Relaxed structures from a DFT study of an N vacancy near the interface of Si3N4 on the polar faces of Al0.25Ga0.75N

They can include metastable forms and reference structures, such as a clean host or a free molecule. Learned potentials proposed many of the starting structures, and made any amorphous part.

A periodic cell (Al40Ga110H42N291Si100, charge +3), relaxed in HSE06:
583
Lattice="11.0371 11.4701 0 -11.9201 11.4701 0 -0.3003 -0.2072 23.7841" pbc="T T T"
H 7.296 10.306 0.008
H -4.239 10.345 0.104
N -1.732 12.642 0.433
N 0.055 6.617 0.533
N 9.772 12.663 0.458
N -0.397 18.103 0.521
N -5.169 13.134 0.55
N -2.784 15.829 0.649
N -2.298 4.401 0.681
N -5.85 16.416 0.724
N 0.748 3.521 0.846
N 2.138 8.89 0.84
N -0.888 9.657 0.832
N 4.308 11.066 0.764
N 6.552 13.445 0.792
N -8.12 14.195 0.823
N 3.387 14.18 0.83
N 0.308 14.992 0.819
N 5.652 16.495 0.774
N 1.715 20.394 0.83
N -1.344 21.146 0.82
N 3.099 5.793 0.93
N -3.151 7.345 0.929
N 5.252 8.014 0.903
N -6.21 8.057 0.917
N -7.027 11.197 0.929
N 1.193 11.878 0.941
N 2.668 17.284 0.942
N -3.617 18.815 0.897
N 7.476 10.408 0.994
N -10.254 11.887 0.957
N -3.958 10.385 1.073
Ga -3.195 13.887 1.122
Ga 8.301 13.959 1.249
Al -2.18 10.929 1.348
Al 9.256 10.961 1.313
Al -0.023 13.148 1.345
Ga -1.781 19.324 1.327
Al 0.415 1.669 1.361
Ga -0.53 4.866 1.411
Al 4.755 6.248 1.447
Ga 1.8 7.047 1.377
Ga -1.315 7.837 1.35
Ga -7.541 9.385 1.448
Al 0.861 10.179 1.426
Ga 6.102 11.737 1.418
Ga 2.922 12.356 1.433
Ga -6.286 14.597 1.37
Ga 5.247 14.651 1.403
Ga -0.973 16.329 1.379
Ga -4.105 17.021 1.418
Ga 1.362 18.53 1.373
Al 0.408 21.663 1.427
Ga 2.554 4.11 1.481
Ga -3.64 5.548 1.461
Ga 6.993 8.618 1.533
Ga 3.914 9.317 1.492
Ga -8.551 12.365 1.492
Ga 2.148 15.572 1.454
Al 4.325 17.741 1.464
Ga -4.456 8.585 1.582
Ga -5.284 11.611 1.767
N -3.192 13.938 3.135
N 9.231 10.931 3.226
N 8.353 13.978 3.25
N 0.362 1.748 3.273
N -0.511 4.838 3.317
N -1.368 7.829 3.303
N 0.873 10.069 3.328
N -2.235 10.914 3.255
N -0.097 13.222 3.255
N -6.24 14.745 3.307
N -0.97 16.302 3.284
N -4.106 16.999 3.334
N -1.82 19.302 3.279
N 0.425 21.544 3.328
N 2.58 4.048 3.414
N -3.649 5.535 3.377
N -6.651 6.329 3.377
N 4.825 6.307 3.359
N 1.74 7.102 3.368
N 6.951 8.6 3.437
N -7.568 9.331 3.394
N 3.905 9.31 3.413
N 6.087 11.668 3.362
N -8.424 12.423 3.421
N 3.048 12.419 3.375
N 5.22 14.786 3.356
N 2.131 15.524 3.394
N 1.292 18.58 3.36
N -4.515 8.599 3.479
N -5.346 11.66 3.591
Al 3.042 5.824 3.937
Ga -10.242 11.91 3.942
Ga 1.245 11.912 3.919
Ga -1.83 12.701 3.923
Ga 9.656 12.703 3.943
Ga 6.556 13.475 3.93
Ga -2.732 15.733 3.901
Al 2.6 17.295 3.924
Ga -1.373 21.11 3.927
Ga 0.8 3.51 3.979
Ga -2.273 4.273 3.964
Ga -0.024 6.596 4.006
Ga -3.133 7.316 4.004
Al -6.263 8.076 4.025
Al 5.221 8.067 4.006
Al 2.15 8.845 3.999
Ga -0.904 9.628 3.951
Ga 7.454 10.427 3.963
Ga 4.346 11.137 4.03
Ga -4.915 13.499 4.018
Ga -8.02 14.22 4.009
Ga 3.461 14.22 3.987
Ga 0.361 14.985 3.955
Al -5.834 16.508 3.955
Al 5.646 16.519 3.983
Ga -0.478 18.07 3.98
Ga -3.59 18.8 3.964
Al 1.706 20.321 3.991
Ga -3.962 10.377 4.073
Ga -7.161 11.123 4.096
N -5.817 16.494 5.838
N 2.558 17.308 5.844
N -1.381 1.222 5.893
N 0.776 3.538 5.928
N -2.225 4.292 5.908
N 2.999 5.838 5.853
N -0.028 6.553 5.949
N -3.138 7.349 5.932
N -6.285 8.128 5.902
N 5.194 8.119 5.882
N -9.308 8.848 5.893
N 2.167 8.845 5.896
N -0.935 9.643 5.895
N 7.423 10.447 5.911
N -10.226 11.927 5.905
N 1.249 11.926 5.886
N -1.833 12.695 5.875
N -4.928 13.436 5.946
N 6.547 13.424 5.898
N -8.019 14.218 5.94
N 3.452 14.216 5.924
N 0.332 15.007 5.904
N -2.673 15.746 5.855
N 5.666 16.509 5.865
N -0.474 18.02 5.925
N -3.585 18.815 5.895
N -1.383 21.114 5.875
N -4.037 10.433 5.988
N -7.115 11.122 6.026
N 4.368 11.124 5.977
Ga -2.718 2.491 6.518
Ga 2.567 4.049 6.533
Al -0.496 4.797 6.534
Ga -3.605 5.546 6.513
Ga 4.777 6.315 6.511
Al 1.723 7.092 6.499
Ga -4.501 8.619 6.542
Ga 6.978 8.636 6.494
Al -7.585 9.352 6.549
Al 3.898 9.36 6.518
Ga 9.21 10.91 6.539
Al 6.106 11.678 6.527
Ga -3.146 13.966 6.535
Ga 5.226 14.723 6.536
Ga 2.127 15.516 6.518
Al -0.941 16.263 6.503
Ga -4.046 17.014 6.477
Ga 4.331 17.784 6.522
Al 1.28 18.557 6.484
Ga -1.809 19.335 6.521
Ga 0.38 1.732 6.569
Ga -1.361 7.866 6.553
Ga -10.647 10.138 6.551
Ga 0.841 10.141 6.556
Ga -2.246 10.912 6.572
Al -5.368 11.671 6.559
Ga -8.472 12.433 6.588
Ga 3.012 12.431 6.561
Ga -0.057 13.204 6.55
Ga -6.257 14.733 6.564
N -0.49 4.791 8.428
N -3.653 5.552 8.445
N 1.722 7.095 8.386
N 6.946 8.623 8.435
N -7.554 9.324 8.433
N 3.921 9.328 8.406
N 6.093 11.685 8.429
N -0.935 16.254 8.399
N -4.093 17.016 8.412
N 1.283 18.56 8.373
N 0.416 1.698 8.536
N -2.723 2.501 8.458
N 2.609 4.005 8.488
N -6.653 6.313 8.479
N 4.827 6.312 8.467
N -1.374 7.909 8.49
N -4.532 8.618 8.476
N -10.632 10.19 8.523
N 0.848 10.189 8.525
N -2.259 10.914 8.514
N 9.21 10.914 8.488
N -5.382 11.682 8.457
N -8.497 12.471 8.545
N 2.979 12.471 8.521
N -0.027 13.168 8.52
N -3.16 13.967 8.467
N -6.291 14.752 8.508
N 5.188 14.753 8.492
N 2.167 15.476 8.476
N -1.817 19.377 8.46
Ga -2.283 4.308 9.037
Ga -0.04 6.602 9.039
Ga -3.163 7.353 9.039
Al -6.255 8.082 9.047
Al 5.222 8.092 9.016
Ga -2.722 15.781 9.024
Al -5.812 16.505 9.046
Ga -0.484 18.067 9.009
Ga -3.609 18.826 9
Ga -1.396 1.234 9.11
Ga 0.837 3.516 9.134
Al -5.375 5.03 9.059
Ga 3.018 5.816 9.086
Ga -9.328 8.849 9.105
Ga 2.156 8.856 9.112
Ga -4.047 10.403 9.098
Ga 7.424 10.407 9.074
Ga -7.167 11.13 9.079
Ga 4.309 11.133 9.058
Ga -1.825 12.704 9.122
Ga -4.939 13.464 9.106
Ga 6.536 13.466 9.091
Al -8.027 14.23 9.115
Al 3.454 14.227 9.101
Ga 0.4 14.984 9.122
Ga 2.579 17.281 9.087
Ga -0.913 9.689 9.205
Al -10.205 11.923 9.176
Al 1.277 11.924 9.168
Ga -1.365 21.16 9.179
N -3.138 7.385 10.948
N -6.263 8.084 10.933
N 5.207 8.095 10.902
N -2.729 15.783 10.945
N -5.793 16.478 10.934
N -0.464 18.109 10.933
N -3.582 18.852 10.909
N -2.291 4.32 10.961
N -5.355 5.003 10.955
N 2.958 5.847 11.031
N -0.025 6.646 10.964
N 7.425 10.413 11.036
N -7.21 11.049 11.025
N 4.26 11.051 10.998
N -8.022 14.242 11.017
N 3.457 14.238 11.002
N 2.524 17.311 11.035
N -1.415 1.3 11.054
N 0.81 3.502 11.13
N -9.301 8.803 11.069
N 2.174 8.808 11.081
N -4.045 10.411 11.062
N -10.225 11.931 11.112
N 1.245 11.926 11.094
N -1.851 12.764 11.063
N -4.887 13.448 11.079
N 6.591 13.451 11.062
N 0.377 14.968 11.12
N -0.921 9.753 11.225
N -1.366 21.227 11.198
Ga -0.521 4.87 11.531
Ga 4.78 6.286 11.526
Ga 6.979 8.599 11.547
Ga -0.954 16.334 11.51
Al 0.345 1.717 11.649
Al -2.702 2.584 11.576
Ga -3.626 5.625 11.595
Ga -6.699 6.272 11.567
Ga -1.386 7.903 11.627
Ga -4.495 8.6 11.584
Al -7.556 9.261 11.597
Al 3.922 9.271 11.594
Ga -5.447 11.629 11.612
Ga 6.019 11.637 11.585
Al -3.134 14.05 11.573
Ga -6.249 14.714 11.622
Ga 5.223 14.7 11.628
Ga -4.061 17.093 11.567
Ga -1.826 19.37 11.584
Al 1.664 7.076 11.681
Ga 9.122 11.029 11.739
Ga -8.431 12.444 11.7
Ga 3.036 12.44 11.7
Al -0.086 13.184 11.651
Al 1.223 18.538 11.655
Ga 2.587 4.069 11.77
Ga -10.54 10.112 11.841
Ga -2.344 11.026 11.757
Ga 2.161 15.53 11.781
Ga 0.942 10.122 11.867
H 0.219 1.536 13.231
H -0.201 12.992 13.232
H -8.069 12.641 13.312
H 3.294 12.609 13.291
N -2.564 2.966 13.383
N 4.998 6.131 13.419
N 6.97 8.285 13.436
N 5.635 11.489 13.417
N -2.974 14.419 13.376
N -1.128 16.665 13.437
N -0.7 5.209 13.462
N -3.418 5.793 13.517
N -6.468 6.12 13.47
N -1.502 7.829 13.528
N -4.504 8.318 13.487
N -5.824 11.462 13.453
N -3.853 17.238 13.481
N 0.943 18.623 13.528
N -1.938 19.28 13.478
N 1.378 7.159 13.559
N -7.425 8.691 13.551
N 4.044 8.7 13.554
N 2.914 4.307 13.653
N -6.365 14.643 13.729
N 5.121 14.617 13.732
N 2.509 15.76 13.663
N -9.892 9.833 13.784
N 1.566 9.839 13.821
N -2.918 11.483 13.84
N 8.553 11.491 13.79
H -0.034 4.547 13.878
Si -2.348 4.581 13.936
H -7.229 9.631 13.927
H 4.247 9.637 13.937
H 6.094 14.859 13.947
Si -2.773 16.04 13.913
H -0.463 16.003 13.859
Si -3.099 7.431 14.038
Si 5.477 7.632 14.024
H -5.399 14.904 13.951
Si -3.538 18.88 13.981
Si -0.228 6.846 14.125
Si -5.994 7.631 14.05
Si -0.664 18.303 14.085
Si 4.11 16.132 14.218
Si -7.406 16.171 14.169
H 0.435 2.685 14.289
Si 2.372 8.353 14.314
H 9.297 11.001 14.334
H 0.016 14.133 14.299
Si 1.941 19.805 14.28
H -2.168 10.995 14.381
Si -6.354 12.831 14.4
Si 5.139 12.822 14.437
Si -4.534 11.216 14.537
Si 6.937 11.199 14.477
Si -3.086 13.208 14.557
Si 8.367 13.207 14.55
N 0.547 3.396 15.023
N 0.115 14.869 15.011
Si 2.162 3.925 15.126
Si -10.592 10.619 15.05
Si 0.889 10.613 15.112
N -4.681 12.895 15.144
N 6.795 12.863 15.143
Si 1.737 15.385 15.128
N -10.397 12.291 15.341
N 1.075 12.285 15.392
N -0.815 10.66 15.532
N -1.261 22.151 15.464
N -2.292 4.331 15.605
N -2.724 15.793 15.582
N -1.405 1.854 15.748
N 5.676 7.657 15.74
N -8.545 14.228 15.685
N 2.93 14.227 15.718
N -3.471 19.322 15.687
N -5.792 7.709 15.768
N -3.037 7.884 15.764
N 6.577 10.182 15.778
N 4.203 11.946 15.769
N -7.273 11.99 15.786
N -1.837 13.317 15.777
N -0.828 18.248 15.837
N 4.646 4.914 15.895
N -0.397 6.784 15.883
N -4.885 10.274 15.921
Si -0.883 3.47 16.02
N -8.661 8.006 15.979
N 2.791 8.039 16.013
Si -1.309 14.937 16.008
N 4.265 16.324 15.956
Si -0.114 0.832 16.068
Si -0.549 12.286 16.136
Si -8.907 12.665 16.102
Si 2.578 12.664 16.145
H -2.45 5.125 16.208
H -2.881 16.588 16.183
N 1.938 5.215 16.324
Si -4.462 8.639 16.333
Si 7.024 8.592 16.27
N 1.513 16.725 16.272
Si 4.362 7.926 16.736
N -10.226 10.01 16.673
H -5.319 13.693 16.653
Si -7.324 14.882 16.705
Si -2.116 19.053 16.692
Si -1.678 7.581 16.768
Si -7.104 7.934 16.767
N 1.266 10.025 16.753
Si -6.315 10.894 16.802
Si 5.255 10.868 16.762
Si 4.101 14.827 16.844
H 5.963 13.521 16.914
Si 0.474 5.745 17.023
Si 0.038 17.209 16.983
Si 3.437 5.38 17.09
Si -0.384 10.203 17.148
Si 3.011 16.88 17.07
Si -0.833 21.683 17.074
Si -9.018 9.114 17.332
N -5.98 14.095 17.345
Si 2.501 9.169 17.436
N -7.305 9.591 17.371
N 4.235 9.572 17.373
N -0.428 4.207 17.473
N -0.869 15.687 17.456
N 5.253 13.838 17.581
H -4.666 6.086 17.742
H -5.119 17.544 17.663
N -1.637 20.395 17.713
N -0.131 0.332 17.806
N -1.208 8.927 17.795
N -9.341 12.743 17.761
N 2.144 12.842 17.79
N -0.62 11.78 17.864
N -2.514 17.932 17.909
N -2.068 6.43 17.974
N 4.06 6.694 17.961
N 7.082 8.768 17.993
N 6.394 11.593 18.016
H -10.186 12.22 17.978
N 3.65 18.185 17.995
N 3.632 3.929 18.065
N -4.516 8.83 18.072
N 3.076 15.494 18.077
H 1.586 12.108 18.197
N -5.423 11.635 18.27
H -3.031 13.63 18.26
H 8.371 13.607 18.359
N 0.138 18.188 18.417
N 0.604 6.747 18.451
Si -3.982 17.51 18.596
Si -3.534 5.996 18.682
Si 7.36 10.367 18.707
Si -4.259 10.421 18.81
Si -5.939 13.211 18.8
Si -9.083 14.082 18.76
Si 2.243 14.215 18.794
N -1.837 2.208 18.945
Si -1.422 3.892 18.905
Si -1.859 15.378 18.895
N -9.427 8.773 19.028
Si 5.467 12.749 18.998
N -2.296 13.693 18.96
Si -1.116 0.691 19.234
N -3.111 4.44 19.236
N 2.102 8.855 19.18
N -3.544 15.964 19.177
Si -1.368 17.987 19.204
Si -0.889 6.491 19.257
N -2.605 10.698 19.338
N 8.981 10.68 19.306
Si -1.586 12.168 19.265
Si -1.819 20.774 19.393
Si -1.412 9.305 19.478
Si -4.993 8.099 19.609
Si 6.502 8.14 19.557
Si 4.277 6.312 19.675
N -7.657 13.386 19.702
Si 3.818 17.677 19.709
Si 1.134 18.719 19.737
Si 1.605 7.285 19.781
N 4.536 11.41 19.8
N 0.861 14.517 19.809
N 1.603 3.042 19.898
N -0.482 4.929 19.931
N -0.999 16.459 19.931
Si -9.725 10.165 20.021
N 3.366 13.766 19.989
N -6.496 16.372 20.034
N 4.989 16.355 20.05
N 2.583 5.882 20.12
N -3.962 6.882 20.13
N 4.902 7.932 20.125
N 2.102 17.326 20.114
N -4.421 18.331 20.082
N -2.011 19.279 20.146
N -1.566 7.774 20.178
N 6.645 9.765 20.156
N 5.962 13.937 20.232
N -5.368 14.058 20.192
N -0.4 21.428 20.204
Si -4.365 4.029 20.314
N -6.57 7.834 20.314
N -4.936 9.752 20.274
N 1.689 11.794 20.35
Si -4.782 15.694 20.297
N -0.062 9.914 20.415
Si 1.7 10.072 20.412
N -9.785 11.869 20.396
Si 1.221 4.676 20.47
Si 0.675 16.131 20.456
Si 4.781 9.759 20.641
N -7.967 10.348 20.553
Si -6.948 14.781 20.571
Si 4.462 14.812 20.629
Si 3.325 12.196 20.651
Si -8.149 12.022 20.785
H -0.742 22.18 20.81
Si 1.119 1.645 20.914
Si -6.572 9.499 20.95
H -0.403 10.725 20.939
Si 0.695 13.088 20.881
N -0.486 0.979 20.953
N -0.932 12.441 20.965
Si -2.752 7.388 21.338
H 0.148 8.215 21.346
Si -3.219 18.87 21.299
H -0.27 19.727 21.317
N 0.706 7.363 21.396
N 0.277 18.873 21.382
N 3.134 9.898 21.503
H -4.225 12.447 21.558
Si 7.26 10.103 21.756
Si -4.115 10.163 21.805
N -3.506 11.821 21.93
N -4.124 4.316 22.045
N 7.94 11.754 22
N -4.587 15.857 22.037
N 0.811 4.821 22.181
N -1.917 6.031 22.212
N -3.228 8.793 22.172
N 8.202 8.754 22.161
N 5.53 10.155 22.24
N -7.459 15.085 22.179
N 0.336 16.318 22.169
N -2.369 17.517 22.196
H 7.131 12.313 22.293
N 3.619 12.407 22.328
Si -2.07 12.762 22.343
N 4.074 15.105 22.279
Si -1.667 1.26 22.374
N 1.651 2.278 22.426
N -1.36 3.042 22.383
H -6.003 6.128 22.404
H 5.37 6.143 22.395
N -5.846 10.363 22.381
N -7.752 12.475 22.36
N 1.224 13.776 22.378
N -1.809 14.528 22.366
Si -0.142 6.231 22.498
Si -0.599 17.729 22.483
Si -2.517 4.406 22.699
Si -2.96 15.9 22.675
Si 4.048 10.826 22.801
Si -6.199 16.23 22.755
Si 5.326 16.207 22.808
Si 0.358 3.362 22.914
Si -8.562 13.923 22.905
Si 2.98 13.877 22.896
Si -0.057 14.838 22.884
Si -6.574 11.669 23.3
H 1.904 8.672 23.605
H -1.232 9.437 23.595
H 1.429 20.161 23.595
H -1.694 20.925 23.583
H -3.512 7.275 23.705
H -6.451 7.842 23.685
H 4.974 7.87 23.668
H -3.968 18.78 23.674
